Relaxed structures: Cc Cu2GeS3(010) on Fd-3m C(110)

1 cell of Cu2GeS3(010) on 4 of C(110), with [001] along [1-1-1]; the film is strained by −3.6% and −4.3% in the plane and +3.2% along its normal. The learned potential PET-MAD placed the film on the substrate, for up to three pairs of terminations. DFT then relaxed up to 6 Å on each side of the interface, with the rest of the substrate held and the rest of the film rigid, and the same atoms of each slab alone.

The interface (88 C, 16 Cu, 8 Ge, 8 H and 24 S atoms), relaxed in r2SCAN+rVV10:
144
Lattice="5.0329 3.5588 0 -5.0329 3.5588 0 0 0 50.4" pbc="T T F"
H -0.001 1.197 6.944
H -3.775 3.25 6.944
H -1.259 3.25 6.944
H 1.258 3.25 6.944
H 3.774 3.25 6.944
H -2.518 4.755 6.944
H -0.001 4.755 6.944
H 2.515 4.755 6.944
C -2.517 1.797 7.856
C 0 1.797 7.856
C 2.516 1.797 7.856
C -1.258 2.65 7.856
C 1.258 2.65 7.856
C 0 5.356 7.856
C -1.258 6.209 7.856
C 1.258 6.209 7.856
C 0 0.886 9.084
C -3.775 3.561 9.084
C -1.259 3.561 9.084
C 1.258 3.561 9.084
C 3.774 3.561 9.084
C -2.517 4.444 9.084
C 0 4.444 9.084
C 2.516 4.444 9.084
C 0 1.778 10.34
C -1.259 2.669 10.34
C 1.258 2.669 10.34
C 3.774 2.669 10.34
C -2.516 5.337 10.34
C 0 5.337 10.34
C 2.517 5.337 10.34
C 1.258 6.228 10.34
C 0 0.89 11.594
C -3.775 3.559 11.594
C -1.258 3.559 11.594
C 1.258 3.559 11.594
C 3.775 3.559 11.594
C -2.517 4.449 11.594
C 0 4.449 11.594
C 2.517 4.449 11.594
C -2.517 1.779 12.853
C 0 1.779 12.853
C 2.517 1.779 12.853
C -3.775 2.669 12.853
C -1.258 2.669 12.853
C 1.258 2.669 12.853
C 3.775 2.669 12.853
C 0 5.338 12.853
C 0 0.89 14.111
C -3.775 3.559 14.111
C -1.258 3.559 14.111
C 1.258 3.559 14.111
C 3.775 3.559 14.111
C -2.517 4.449 14.111
C 0 4.449 14.111
C 2.517 4.449 14.111
C -2.517 1.779 15.369
C 0 1.779 15.369
C 2.517 1.779 15.369
C -3.775 2.669 15.369
C -1.258 2.669 15.369
C 1.258 2.669 15.369
C 3.775 2.669 15.369
C 0 5.338 15.369
C 0 0.89 16.627
C -3.775 3.559 16.627
C -1.258 3.559 16.627
C 1.258 3.559 16.627
C 3.775 3.559 16.627
C -2.517 4.449 16.627
C 0 4.449 16.627
C 2.517 4.449 16.627
C -2.506 1.784 17.877
C 0 1.778 17.89
C -1.254 2.669 17.905
C 1.258 2.668 17.873
C -2.511 5.339 17.877
C -0.007 5.342 17.884
C -1.255 6.228 17.901
C 1.258 6.225 17.886
C -3.773 3.57 19.119
C 1.25 3.588 19.107
C -2.524 4.445 19.132
C 2.52 4.439 19.146
C 0.006 0.883 19.174
C -1.258 3.566 19.18
C 3.781 3.551 19.186
C 0.002 4.453 19.161
C -2.528 1.815 20.311
C 1.243 2.7 20.3
C 0.055 1.822 20.401
C 2.451 1.796 20.356
C 0.045 5.34 20.413
C 1.268 6.218 20.386
C -1.248 2.563 20.496
C -1.282 6.125 20.488
Ge -3.456 4.186 21.726
Cu 1.376 4.184 21.715
S 3.474 3.511 22.058
S -1.358 3.358 22.163
S 1.11 1.111 23.846
Cu -0.424 6.58 23.909
Cu -0.275 2.783 24.006
S 0.894 4.761 23.953
Ge 2.154 4.592 25.747
S -1.547 2.886 25.845
S 3.519 2.907 25.847
Cu -2.847 4.686 25.819
S 0.936 4.671 27.717
S 1.043 1.113 27.755
Ge -0.341 2.784 27.798
Cu -0.376 6.499 27.775
S -1.534 2.9 29.63
Cu 2.143 4.684 29.62
S 3.497 2.9 29.703
Cu -2.89 4.684 29.713
Ge -0.343 6.344 31.537
S 0.938 1.11 31.616
Cu -0.375 2.936 31.556
S 1.04 4.672 31.577
S -1.473 2.892 33.52
S 3.452 2.892 33.483
Cu 2.141 4.72 33.54
Ge -2.857 4.564 33.563
S 0.983 1.121 35.396
Cu -0.374 6.463 35.386
Cu -0.373 2.904 35.478
S 0.981 4.679 35.468
S 3.557 2.892 37.343
Ge 2.173 4.565 37.302
Cu -2.892 4.716 37.321
S -1.579 2.889 37.381
S 1.06 1.134 39.31
Ge -0.345 2.795 39.314
S 0.957 4.67 39.264
Cu -0.367 6.511 39.277
S -1.554 2.909 41.129
S 3.526 2.868 41.229
Cu 2.103 4.653 41.277
Cu -3.012 4.664 41.4
Cu 0.149 2.932 42.506
Ge 0.196 6.518 42.595
S 1.104 4.724 43.345
S 1.04 1.166 43.472

The strained slab of Cc Cu2GeS3(010) alone (16 Cu, 8 Ge and 24 S atoms), relaxed in r2SCAN+rVV10:
48
Lattice="5.0329 3.5588 0 -5.0329 3.5588 0 0 0 35.84" pbc="T T F"
S 3.59 2.979 6.984
S -1.353 2.965 7.117
Cu 2.714 4.744 7.948
Ge -2.263 4.76 7.89
Cu -0.458 6.448 9.035
S 1.04 1.095 9.235
Cu -0.356 2.896 9.173
S 1.011 4.712 9.343
S -1.509 2.911 11.201
S 3.628 2.923 11.154
Ge 2.222 4.588 11.16
Cu -2.843 4.739 11.175
S 1.092 1.135 13.126
S 0.985 4.694 13.089
Cu -0.327 6.522 13.147
Ge -0.292 2.807 13.17
S -1.485 2.923 15.002
Cu 2.192 4.707 14.992
S 3.546 2.923 15.075
Cu -2.841 4.707 15.084
Cu -0.327 2.959 16.928
S 1.089 4.695 16.949
Ge -0.295 6.367 16.909
S 0.987 1.133 16.988
S -1.425 2.915 18.892
S 3.501 2.914 18.854
Ge -2.809 4.587 18.935
Cu 2.189 4.743 18.912
S 1.031 1.144 20.767
Cu -0.325 2.927 20.849
S 1.03 4.702 20.84
Cu -0.325 6.486 20.757
S 3.605 2.915 22.714
Ge 2.222 4.588 22.674
Cu -2.843 4.739 22.693
S -1.53 2.912 22.753
S 1.005 4.693 24.635
Cu -0.319 6.534 24.648
S 1.109 1.157 24.682
Ge -0.296 2.818 24.685
S -1.505 2.932 26.501
S 3.575 2.891 26.601
Cu 2.151 4.676 26.649
Cu -2.964 4.687 26.772
Cu 0.198 2.955 27.878
Ge 0.245 6.541 27.967
S 1.152 4.747 28.717
S 1.088 1.189 28.843
